Relaxed structures: amorphous Ge20Si5Se45Te30

A learned potential made each cell by melting and quenching, and DFT then relaxed it at 0 K.

A cell of the glass, with its volume free (20 Ge, 45 Se, 5 Si and 30 Te atoms), relaxed in r2SCAN+rVV10:
100
Lattice="14.8808 0 0 0 14.8808 0 0 0 14.8808" pbc="T T T"
Te 13.939 4.974 0.253
Se 1.553 13.837 0.363
Ge 0.781 1.204 0.482
Se 13.258 1.193 0.516
Ge 14.278 12.851 0.595
Se 14.664 10.496 0.719
Se 8.008 8.162 0.927
Te 6.865 0.641 1.134
Se 10.22 11.423 1.111
Te 1.69 4.682 1.208
Te 4.118 9.296 1.222
Te 10.017 4.424 1.268
Se 5.596 5.34 1.579
Ge 8.342 10.249 1.982
Ge 5.976 7.664 2.091
Se 6.462 11.68 2.175
Se 12.247 7.665 2.267
Te 9.948 1.791 2.361
Te 13.094 14.31 2.377
Te 1.574 2.345 2.67
Ge 11.392 5.615 3.179
Se 12.926 3.799 3.437
Si 10.519 11.578 3.379
Se 5.975 0.194 3.481
Se 4.233 4.959 3.464
Te 2.045 11.988 3.597
Te 8.187 3.642 3.963
Te 3.588 9.701 3.971
Ge 7.173 13.059 4.007
Se 12.636 11.312 4.103
Se 9.177 9.913 4.17
Te 9.676 13.836 4.248
Ge 12.749 8.86 4.263
Se 0.265 8.715 4.379
Se 6.219 7.875 4.471
Ge 6.215 5.414 4.775
Se 1.094 5.178 5.099
Te 9.977 6.193 5.271
Ge 14.03 3.892 5.525
Te 3.073 13.562 5.586
Se 14.617 1.587 5.895
Te 3.926 2.376 6.17
Se 11.739 7.94 6.164
Te 7.592 2.305 6.36
Si 0.645 9.352 6.537
Te 6.419 12.332 6.467
Se 2.908 9.785 6.879
Te 10.303 2.016 7.193
Se 14.618 11.341 7.194
Te 5.243 4.61 7.255
Se 12.785 4.779 7.346
Ge 1.444 5.955 7.303
Se 3.672 6.751 7.256
Te 8.914 11.523 7.337
Ge 2.055 11.951 7.46
Te 8.393 8.816 7.801
Se 0.037 7.748 8.035
Te 13.404 1.04 8.113
Te 4.309 0.69 8.248
Te 9.467 0.051 8.912
Ge 14.033 3.482 8.913
Se 1.426 4.198 8.892
Te 1.639 0.747 9.384
Se 2.564 12.353 9.759
Se 6.524 6.452 9.905
Ge 9.881 8.914 9.91
Se 5.852 10.329 9.937
Se 11.224 10.876 9.985
Se 11.687 7.319 10.129
Se 2.752 8.337 10.463
Se 9.753 3.867 10.619
Se 6.116 2.896 10.766
Ge 3.619 10.523 10.839
Ge 10.188 1.563 10.938
Se 5.784 13.968 11.042
Ge 7.581 12.269 11.089
Ge 6.59 8.43 11.218
Se 12.527 1.128 11.304
Ge 12.463 9.266 11.257
Te 13.55 3.449 11.461
Si 5.832 4.998 11.567
Se 14.662 10.004 11.679
Te 1.79 0.009 12.003
Si 8.034 3.227 11.996
Se 3.611 5.068 12.019
Se 8.746 8.869 12.019
Ge 3.407 7.378 12.517
Se 8.848 1.324 12.94
Te 14.818 6.353 12.916
Te 3.24 11.456 13.211
Ge 5.327 13.13 13.196
Se 7.335 4.963 13.314
Se 5.489 8.174 13.298
Te 1.962 2.435 13.444
Se 11.757 9.214 13.534
Se 7.28 11.866 13.495
Se 13.008 12.85 13.474
Si 13.539 10.632 13.609
Se 1.821 7.664 14.268
Se 4.75 0.044 14.654

A cell of the glass, with its volume free (20 Ge, 45 Se, 5 Si and 30 Te atoms), relaxed in r2SCAN+rVV10:
100
Lattice="14.8237 0 0 0 14.8237 0 0 0 14.8237" pbc="T T T"
Se 3.253 14.696 0.016
Te 8.176 8.932 0.085
Se 5.763 9.714 0.242
Te 11.923 2.706 0.444
Se 10.619 11.781 0.426
Ge 12.229 10.013 0.467
Se 0.041 6.39 0.586
Se 14.748 14.534 0.67
Ge 5.119 1.043 0.896
Se 14.362 10.786 1.152
Ge 2.252 6.583 1.469
Se 11.367 8.128 1.636
Se 4.663 3.175 1.914
Se 2.691 8.882 1.92
Te 13.937 2.401 2.349
Ge 14.596 4.956 2.484
Se 5.946 14.292 2.458
Si 10.221 11.846 2.66
Se 8.257 2.521 2.785
Se 9.676 14.046 2.876
Te 5.88 6.827 3.026
Se 8.514 10.437 3.2
Se 1.942 5.261 3.442
Se 12.649 5.457 3.712
Ge 12.566 7.847 3.693
Ge 4.229 8.759 3.747
Si 6.692 1.174 3.785
Se 14.747 8.87 3.755
Se 4.867 11.02 3.942
Se 12.103 11.373 3.882
Se 4.765 2.397 4.149
Se 1.267 1.78 4.816
Te 11.443 2.087 4.887
Te 9.16 3.62 4.919
Se 0.007 13.087 5.101
Ge 9.203 13.896 5.194
Si 5.699 6.484 5.52
Te 8.434 11.287 5.702
Se 7.268 0.318 5.816
Se 3.618 14.048 5.803
Te 11.284 7.989 5.918
Ge 11.064 10.565 5.874
Si 1.43 14.617 6.042
Se 7.635 7.534 6.129
Te 3.613 7.783 6.101
Ge 3.732 11.506 6.147
Te 0.335 9.113 6.222
Te 11.221 14.781 6.597
Te 5.567 4.224 6.66
Ge 0.561 2.694 6.901
Ge 14.449 11.572 6.928
Se 13.423 4.049 7.049
Se 12.139 11.636 7.718
Se 2.062 4.229 7.916
Te 5.935 11.873 7.914
Se 0.691 0.597 8.067
Ge 7.651 6.845 8.408
Se 9.308 5.162 8.541
Te 4.843 14.252 8.72
Ge 14.792 5.023 8.75
Te 2.683 10.044 8.911
Te 5.35 5.776 8.975
Te 1.06 12.254 9.026
Se 14.701 7.368 9.127
Se 9.148 13.348 9.202
Se 10.926 1.937 9.581
Te 10.848 8.025 9.636
Te 8.187 8.838 9.987
Si 10.625 14.644 10.432
Se 12.707 13.74 10.621
Se 14.323 3.776 10.734
Te 8.081 4.194 10.74
Te 12.062 10.225 10.789
Se 2.48 5.894 11.202
Ge 7.855 13.442 11.221
Se 5.812 14.592 11.152
Ge 0.4 7.03 11.476
Se 5.112 8.558 11.544
Ge 3.035 9.767 11.482
Te 10.522 3.301 11.743
Ge 13.541 0.941 11.853
Se 1.022 14.762 11.9
Te 13.166 5.568 12.121
Se 3.96 2.722 12.205
Se 3.806 11.839 12.402
Se 9.514 14.701 12.444
Se 7.917 11.423 12.499
Ge 5.726 10.522 12.819
Te 0.946 9.122 12.92
Te 8.202 6.87 13.011
Ge 2.713 4.549 13.147
Te 12.042 8.657 13.104
Ge 2.259 1.403 13.308
Te 6.791 3.677 13.645
Te 0.136 12.375 14.045
Se 1.009 3.25 14.177
Se 7.004 1.221 14.277
Te 12.459 0.054 14.406
Se 3.925 5.884 14.733
Te 9.073 4.859 14.756

A cell of the glass, with its volume free (20 Ge, 45 Se, 5 Si and 30 Te atoms), relaxed in r2SCAN+rVV10:
100
Lattice="14.7075 0 0 0 14.7075 0 0 0 14.7075" pbc="T T T"
Si 9.314 7.193 0.032
Se 7.952 11.25 0.108
Si 1.565 11.424 0.085
Ge 6.86 4.116 0.309
Se 14.306 5.878 0.395
Te 13.173 14.386 0.388
Se 11.829 12.014 0.49
Ge 9.529 12.889 0.561
Se 7.266 7.987 0.741
Te 3.947 10.878 0.716
Se 0.362 1.944 0.946
Ge 13.44 3.733 0.902
Te 4.009 0.708 1.326
Te 4.383 3.525 1.36
Ge 10.319 3.896 1.353
Se 3.52 6.8 1.378
Se 6.377 14.44 1.35
Se 8.374 2.72 1.807
Se 10.311 6.241 1.847
Te 0.754 12.909 1.946
Ge 1.214 6.444 2.07
Se 12.139 3.362 2.877
Se 0.789 8.646 2.934
Se 11.24 9.248 2.887
Ge 11.255 11.634 2.937
Se 9.283 12.927 2.938
Ge 7.381 7.971 3.141
Se 6.403 5.805 3.474
Se 5.931 9.82 3.6
Te 2.849 11.72 3.635
Te 12.429 0.221 3.707
Te 1.431 4.634 3.882
Te 3.831 1.307 4.01
Ge 9.484 8.543 4.407
Se 12.745 12.454 4.517
Te 14.418 8.181 5.173
Te 2.397 13.938 5.266
Se 6.251 13.051 5.393
Te 14.352 1.234 5.467
Se 8.472 3.749 5.492
Se 3.635 7.777 5.51
Ge 5.402 6.19 5.589
Se 10.6 6.751 5.577
Ge 6.773 10.752 5.628
Ge 1.618 6.509 5.685
Se 9.124 10.398 5.86
Se 9.613 0.202 6.051
Te 12.681 3.423 6.097
Se 4.703 4.139 6.575
Si 8.855 5.668 6.643
Se 7.163 7.217 6.848
Ge 7.686 13.917 7.092
Ge 8.782 2.094 7.171
Te 3.399 10.894 7.416
Se 5.728 9.917 7.609
Se 14.014 11.263 7.702
Se 1.205 5.653 7.85
Se 1.121 2.368 7.942
Se 6.729 1.198 8.03
Te 11.503 11.789 8.066
Ge 3.473 5.133 8.355
Te 12.625 7.668 8.709
Se 8.343 12.366 8.728
Te 1.207 14.637 8.672
Te 13.296 3.049 8.757
Se 9.121 5.305 8.907
Te 11.828 14.327 9.13
Te 10.234 3.007 9.189
Se 4.461 6.996 9.434
Ge 14.005 9.74 9.514
Te 3.804 14.672 9.694
Te 9.324 8.768 9.935
Te 3.176 11.979 9.907
Se 3.497 3.688 10.259
Ge 9.223 14.066 10.408
Se 1.398 9.225 10.575
Te 12.664 6.314 11.076
Si 3.856 5.725 11.246
Te 7.123 9.177 11.501
Se 12.977 10.638 11.461
Se 10.046 12.082 11.698
Te 14.15 2.203 11.904
Ge 10.468 7.465 11.889
Te 6.161 13.362 12.007
Te 12.911 14.443 12.023
Si 0.384 10.402 12.259
Se 1.967 6.273 12.416
Ge 7.919 11.478 12.441
Te 6.538 2.52 12.825
Se 5.451 6.041 12.828
Se 1.37 12.427 12.757
Se 9.034 5.818 12.943
Se 4.108 9.555 13.175
Te 1.705 2.232 13.458
Ge 7.111 0.27 13.817
Ge 3.625 7.289 13.773
Se 10.709 8.784 13.862
Se 9.487 0.205 14.09
Se 11.654 3.492 14.067
Se 0.347 9.499 14.357

A cell of the glass, with its volume free (20 Ge, 45 Se, 5 Si and 30 Te atoms), relaxed in r2SCAN+rVV10:
100
Lattice="14.7528 0 0 0 14.7528 0 0 0 14.7528" pbc="T T T"
Se 13.256 10.572 0.096
Ge 11.485 8.992 0.422
Te 7.01 8.173 0.536
Ge 5.082 6.425 0.55
Se 5.631 4.135 0.923
Te 9.971 13.004 1.139
Se 2.247 1.243 1.245
Si 0.529 2.755 1.429
Se 9.206 5.546 1.405
Se 1.141 4.978 1.461
Te 6.166 11.345 1.47
Se 1.893 11.544 1.852
Te 10.049 3.158 2.056
Se 13.538 14.311 2.186
Se 7.872 1.995 2.676
Se 3.963 6.89 2.672
Se 11.262 8.87 2.772
Ge 6.087 8.919 2.983
Te 11.16 14.75 3.005
Ge 4.845 4.689 3.089
Te 5.52 13.545 3.125
Ge 10.142 6.771 3.233
Se 14.366 2.578 3.523
Se 0.681 8.245 3.528
Ge 3.12 12.661 3.584
Ge 1.237 4.299 3.742
Si 1.222 10.463 3.764
Se 3.324 3.137 4.034
Ge 14.323 13.607 4.327
Se 11.731 5.427 4.395
Se 13.96 11.243 4.467
Se 1.813 14.454 4.461
Se 6.544 5.075 4.697
Ge 7.697 11.718 4.734
Ge 7.454 2.851 4.871
Te 8.315 7.746 4.921
Se 3.045 10.835 5.114
Si 1.331 7.516 5.588
Te 9.888 10.039 5.572
Te 9.2 13.747 5.609
Se 0.498 5.396 5.708
Se 13.067 0.071 5.977
Te 5.645 1.383 6.015
Se 9.49 2.981 6.028
Se 3.573 7.656 6.127
Te 12.015 7.057 6.33
Te 6.498 11.135 7.146
Ge 7.547 0.071 7.242
Te 2.264 0.716 7.362
Se 0.372 8.591 7.351
Te 3.344 4.579 7.612
Te 12.196 12.017 7.732
Ge 14.618 14.556 7.835
Se 0.053 12.204 7.904
Ge 2.589 8.444 8.184
Te 9.207 10.245 8.235
Te 10.496 5.832 8.285
Te 9.04 1.932 8.42
Te 6.002 4.276 8.444
Se 6.273 13.257 8.569
Se 6.591 6.733 8.662
Te 12.451 2.967 8.83
Se 11.915 9.713 8.894
Se 3.348 10.473 9.108
Te 2.332 2.694 9.31
Te 14.332 4.848 9.666
Te 13.486 0.686 9.989
Se 2.819 7.051 10.095
Te 12.226 6.552 10.37
Se 2.904 13.139 10.712
Se 9.247 0.091 10.761
Se 5.674 0.901 10.863
Se 14.324 11.252 10.936
Ge 6.537 6.805 11.034
Ge 3.622 9.093 11.063
Se 5.949 9.024 11.656
Te 10.752 9.903 11.66
Te 4.988 4.858 11.96
Se 8.69 6.508 12.006
Si 7.341 14.551 12.015
Ge 3.87 0.018 12.159
Ge 1.414 12.07 12.219
Se 7.302 12.338 12.254
Se 2.324 1.807 12.365
Ge 13.223 9.905 12.558
Se 10.685 3.273 12.683
Te 8.15 4.061 12.784
Ge 9.963 1.04 12.905
Te 14.118 7.443 12.921
Te 2.403 9.866 13.265
Se 3.576 6.427 13.45
Ge 5.26 11.733 13.569
Se 0.296 13.506 13.773
Te 11.476 13.855 13.821
Se 7.8 1.006 13.94
Si 1.15 0.862 14.053
Se 9.647 10.026 14.138
Se 11.982 6.839 14.221
Se 14.088 2.264 14.304
Se 4.475 14.003 14.278

A cell of the glass, with its volume free (20 Ge, 45 Se, 5 Si and 30 Te atoms), relaxed in r2SCAN+rVV10:
100
Lattice="14.9648 0 0 0 14.9648 0 0 0 14.9648" pbc="T T T"
Se 14.051 10.411 0.187
Te 2.965 14.91 0.386
Se 6.9 12.498 0.478
Ge 2.528 3.912 0.589
Se 10.244 9.978 0.591
Se 14.012 14.057 0.568
Ge 1.435 7.105 0.806
Te 4.512 2.209 0.913
Se 6.261 5.052 0.856
Se 4.823 8.268 0.941
Se 2.49 10.921 1.023
Ge 11.671 14.287 1.038
Se 11.765 1.672 1.255
Ge 9.526 2.417 1.407
Se 10.101 4.704 1.811
Si 0.503 10.369 1.996
Si 5.813 6.76 2.325
Se 1.691 5.152 2.377
Ge 14.706 13.984 2.821
Se 0.61 8.331 3.065
Te 1.778 0.594 3.164
Se 8.216 1.46 3.209
Te 10.871 13.237 3.219
Se 7.671 7.589 3.402
Te 11.836 9.743 3.732
Se 0.149 11.769 3.714
Te 13.051 7.325 3.861
Te 7.106 3.614 4.016
Ge 9.627 4.424 4.118
Se 4.479 6.242 4.141
Te 12.972 14.663 4.627
Se 10.83 2.648 5.146
Ge 6.267 7.273 5.331
Se 10.764 6.189 5.353
Se 14.095 4.223 5.469
Te 0.746 0.707 5.888
Te 12.766 11.021 6.075
Si 11.976 4.325 6.206
Se 9.117 9.828 6.196
Se 5.584 9.304 6.353
Te 1.691 13.153 6.537
Te 0.24 9.024 6.648
Se 9.232 13.466 6.883
Te 7.21 5.625 7.087
Te 2.428 7.09 7.119
Se 4.17 2.898 7.417
Ge 11.033 9.832 7.64
Si 7.427 9.469 7.683
Te 5.667 14.248 7.712
Se 8.237 2.358 7.846
Te 0.652 4.422 7.77
Te 12.23 0.799 8.021
Ge 9.516 0.392 8.359
Ge 6.006 1.724 8.435
Se 11.762 7.684 8.427
Se 11.646 4.273 8.471
Ge 3.233 13.847 8.521
Te 13.656 13.529 8.792
Ge 13.663 2.951 8.906
Se 0.067 9.912 9.016
Ge 8.889 12.381 8.971
Te 7.935 7.446 9.068
Se 6.855 11.141 9.124
Ge 3.32 2.445 9.603
Se 3.271 11.678 9.553
Te 2.73 7.92 9.725
Se 10.615 10.926 9.683
Se 2.084 0.417 9.915
Ge 13.432 8.392 9.967
Se 1.845 4.116 10.289
Se 8.838 14.287 10.388
Te 4.441 5.909 10.564
Se 5.452 2.269 10.699
Se 14.263 6.365 10.87
Te 12.89 13.336 11.442
Te 14.036 2.564 11.473
Te 11.826 0.955 11.839
Ge 3.547 12.248 11.833
Te 6.183 7.429 12.082
Te 10.239 7.384 12.08
Se 12.882 9.425 12.093
Se 5.293 13.836 12.201
Te 8.434 5.3 12.267
Se 8.195 11.207 12.419
Se 1.65 8.754 12.75
Se 1.357 12.687 12.692
Ge 14.428 7.687 12.851
Se 4.581 10.487 13.041
Te 10.493 3.495 13.084
Si 6.245 12.049 13.297
Se 1.582 1.121 13.503
Se 2.98 5.352 13.682
Ge 1.17 10.712 14.026
Se 10.535 13.571 14.033
Te 8.366 2.064 14.092
Ge 5.016 6.482 14.306
Te 9.192 7.862 14.634
Ge 9.033 11.79 14.569
Se 14.125 6.459 14.786
Se 0.588 2.726 14.854

A cell of the glass, with its volume free (20 Ge, 45 Se, 5 Si and 30 Te atoms), relaxed in r2SCAN+rVV10:
100
Lattice="14.985 0 0 0 14.985 0 0 0 14.985" pbc="T T T"
Te 5.841 8.785 0.176
Ge 1.206 3.172 1.035
Se 10.595 6.318 1.059
Se 0.072 1.066 1.239
Te 6.758 5.058 1.467
Te 3.722 3.07 1.625
Ge 4.781 12.153 1.585
Te 8.734 12.621 1.917
Se 4.354 14.48 1.864
Si 10.723 0.484 2.049
Te 14.112 10.43 2.049
Te 14.949 5.025 2.334
Se 12.088 13.655 2.359
Te 1.058 12.259 2.466
Se 3.13 10.73 2.553
Se 8.657 0.069 2.905
Se 11.684 2.304 3.065
Se 8.624 3.517 3.205
Te 6.673 11.429 3.196
Ge 13.989 1.628 3.279
Te 3.87 7.205 3.434
Se 10.62 9.469 3.399
Te 3.682 4.552 3.973
Te 1.331 8.163 4.137
Se 0.148 3.426 4.314
Se 11.525 5.814 4.521
Ge 12.477 13.851 4.738
Si 9.386 4.923 4.761
Se 8.237 6.912 4.905
Si 10.366 7.724 4.891
Se 14.575 14.926 4.871
Te 6.045 2.203 5.246
Si 10.999 10.603 5.36
Se 12.987 11.689 5.607
Se 9.213 11.993 5.619
Te 6.56 14.611 5.879
Se 11.008 0.234 6.029
Se 0.623 6.759 6.116
Se 9.359 3.691 6.719
Se 11.069 8.83 6.786
Te 3.846 2.056 7.03
Se 4.076 7.957 7.041
Si 9.872 13.592 7.139
Te 3.866 12.008 7.251
Te 14.033 2.765 7.398
Se 3.48 4.481 7.382
Ge 1.843 7.852 7.835
Se 7.175 9.542 7.839
Se 7.973 14.462 8.059
Ge 4.858 9.832 8.247
Te 9.664 5.507 8.446
Se 12.192 5.936 8.39
Te 5.665 5.338 8.733
Se 0.88 9.864 8.681
Te 14.693 0.524 8.817
Se 11.074 12.538 8.764
Ge 12.982 3.957 9.43
Se 1.724 6.528 9.801
Ge 3.553 12.273 9.805
Te 6.224 2.985 9.906
Se 10.173 9.288 10.134
Ge 7.811 9.436 10.106
Se 11.298 2.537 10.299
Se 2.133 1.848 10.407
Ge 12.764 0.694 10.633
Ge 0.679 8.492 10.632
Se 4.329 10.132 10.561
Se 1.398 12.916 10.607
Ge 10.996 13.927 10.687
Se 4.84 14.027 10.797
Se 14.504 4.513 11.156
Te 13.144 8.501 11.238
Se 7.672 11.556 11.212
Te 8.751 0.177 11.279
Te 6.78 7.449 11.4
Ge 2.661 14.768 11.445
Te 4.138 3.056 11.743
Te 10.815 6.082 12.015
Ge 9.779 10.769 11.972
Se 11.483 12.373 12.42
Se 13.958 0.696 12.695
Se 1.588 9.176 12.723
Ge 14.197 3.062 12.987
Te 9.039 4.198 12.963
Te 6.223 1.312 13.45
Ge 14.321 8.872 13.501
Se 1.387 3.688 13.728
Ge 7.897 8.062 13.727
Se 2.358 14.959 13.787
Te 5.304 12.033 14.016
Te 8.498 14.333 13.983
Se 9.679 9.673 14.066
Ge 12.099 5.826 14.271
Ge 4.574 14.501 14.463
Se 12.559 3.51 14.62
Te 4.938 6.269 14.564
Se 13.426 10.765 14.607
Se 10.528 0.814 14.745
Se 14.233 6.836 14.737
Ge 8.578 5.911 14.823
